Relaxed structures: MgI2 on ZrNCl

In the stack, the two sheets are strained by up to about 3% to share a cell.

The stack (Cl8I6Mg3N8Zr8), relaxed in r2SCAN+rVV10:
33
Lattice="7.205 0 0 -3.6025 6.2397 0 0 0 27.1021" pbc="T T F"
Cl 1.801 1.039 6.999
Cl 5.403 1.039 6.999
Cl 0 4.159 6.999
Cl 3.602 4.159 6.999
Zr 0 0 8.804
Zr -1.801 3.119 8.804
Zr 1.801 3.119 8.804
Zr 0 6.238 8.804
N 0 2.079 9.259
N 3.602 2.079 9.259
N -1.802 5.199 9.259
N 1.801 5.199 9.259
N 7.204 0 10.973
N -1.8 3.119 10.973
N 1.801 3.12 10.973
N -0.001 6.239 10.973
Zr 0 2.079 11.43
Zr 3.602 2.079 11.427
Zr -1.802 5.199 11.428
Zr 1.801 5.199 11.429
Cl 1.795 1.045 13.227
Cl 5.4 1.034 13.232
Cl 0.002 4.16 13.239
Cl 3.611 4.158 13.22
I 2.717 0.165 16.755
I -0.887 2.254 16.753
I 2.703 4.332 16.764
Mg 0.314 0.179 18.435
Mg 3.91 2.246 18.422
Mg 0.313 4.339 18.437
I 5.114 0.171 20.1
I 1.512 2.249 20.099
I -2.092 4.329 20.099
